Relaxed structures from a DFT study of interstitial Cr in B4C (Cm)

They can include metastable forms and reference structures, such as a clean host or a free molecule. Learned potentials proposed many of the starting structures, and made any amorphous part.

A periodic cell (B96C24Cr, charge -1, net moment 1 μB), relaxed in r2SCAN with forces of up to 0.17 eV/Å left:
121
Lattice="-4.8622 0 8.8409 -8.7521 -5.594 -0.0004 8.7521 -5.594 0.0004" pbc="T T T"
B -0.007 -5.589 0.008
B 4.392 -2.841 0.003
B 0.868 -9.73 0.489
B 0.872 -7.011 0.523
B 5.242 -6.972 0.513
B 5.273 -4.257 0.528
B -3.493 -4.223 0.518
B 0.862 -4.154 0.525
B 0.952 -1.476 0.533
B -3.486 -6.968 0.562
B -1.962 -9.311 1.349
B 2.381 -6.497 1.341
B -6.33 -4.811 1.289
B 2.386 -4.702 1.346
B -1.989 -3.706 1.343
B -1.984 -1.904 1.325
B -0.545 -10.282 1.418
B -1.964 -7.509 1.35
B 3.799 -7.496 1.423
B -0.561 -6.505 1.441
B -0.567 -4.696 1.446
B -4.954 -3.726 1.424
B -0.55 -0.909 1.414
B 3.851 -3.767 1.456
B -4.896 -7.584 1.599
B -6.321 -6.66 1.678
B -7.748 -4.19 2.231
B -3.363 -7.003 2.306
B 0.957 -7.024 2.269
B 5.324 -6.987 2.252
B 5.36 -4.253 2.267
B -3.432 -4.233 2.266
B 0.946 -4.185 2.28
B 0.895 -1.444 2.325
B -2.502 -8.412 2.79
B 1.826 -5.601 2.792
B -2.561 -2.806 2.778
B -4.3 -8.434 2.945
B -8.722 -5.588 2.894
B -6.945 -5.613 2.85
B 0.028 -5.606 2.913
B -4.356 -2.806 2.896
C 1.121 -8.411 3.066
C -3.308 -5.609 3.103
C 5.471 -5.62 3.064
C 1.06 -2.837 3.134
B -0.226 -8.408 3.523
B -4.661 -5.606 3.569
B 4.13 -5.6 3.555
B -0.281 -2.804 3.585
C -1.552 -8.368 4.06
C -5.983 -5.573 4.124
C 2.791 -5.59 4.074
C -1.625 -2.797 4.072
B -6.798 -8.395 4.424
C -5.06 -8.393 4.405
C -9.441 -5.577 4.357
B -2.436 -5.583 4.428
C -0.7 -5.585 4.401
B 6.343 -5.595 4.364
B -6.802 -2.797 4.411
C -5.074 -2.799 4.395
B -1.521 -9.738 4.88
B -1.547 -7.018 4.939
B 2.821 -6.953 4.939
B 2.827 -4.234 4.947
B -1.56 -1.433 4.917
B -5.927 -6.951 4.953
B -5.929 -4.22 4.964
B -1.563 -4.146 4.957
B -2.992 -10.236 5.742
B -8.798 -6.484 5.728
B -8.788 -4.681 5.728
B -4.422 -9.281 5.755
B -7.374 -7.479 5.845
B -4.42 -7.486 5.769
B 1.371 -7.474 5.839
B -0.052 -6.482 5.768
B -0.056 -4.679 5.776
B -7.377 -3.69 5.845
B -4.423 -3.689 5.781
B -4.422 -1.892 5.755
B -3.007 -0.886 5.778
B -2.998 -6.493 5.851
B -3.004 -4.674 5.862
B 1.382 -3.701 5.856
B -1.472 -9.72 6.605
B -1.484 -1.434 6.633
B -5.863 -6.964 6.697
B -1.49 -7.001 6.692
B 2.886 -6.964 6.685
B -5.87 -4.209 6.7
B 2.899 -4.219 6.694
B -1.501 -4.143 6.717
B -4.982 -8.385 7.211
B -9.369 -5.554 7.153
B -0.619 -5.58 7.212
B -11.28 -5.445 7.168
B -4.991 -2.793 7.225
B -6.778 -8.392 7.322
B -2.415 -5.577 7.327
B -6.788 -2.787 7.31
C -1.372 -8.386 7.496
C -5.753 -5.589 7.53
C 2.994 -5.592 7.511
C -1.392 -2.78 7.53
B -2.714 -8.402 7.992
B -7.101 -5.602 8.008
B 1.661 -5.607 7.992
B -2.72 -2.499 8.205
C -4.049 -8.35 8.508
C -8.441 -5.585 8.505
C 0.329 -5.607 8.504
C -4.113 -2.834 8.524
C -11.98 -5.371 8.576
C -7.49 -8.399 8.819
B -0.501 -8.404 8.826
Cr -10.439 -6.577 8.75
C -3.132 -5.584 8.819
C -7.508 -2.8 8.803
B -4.862 -0.012 8.825
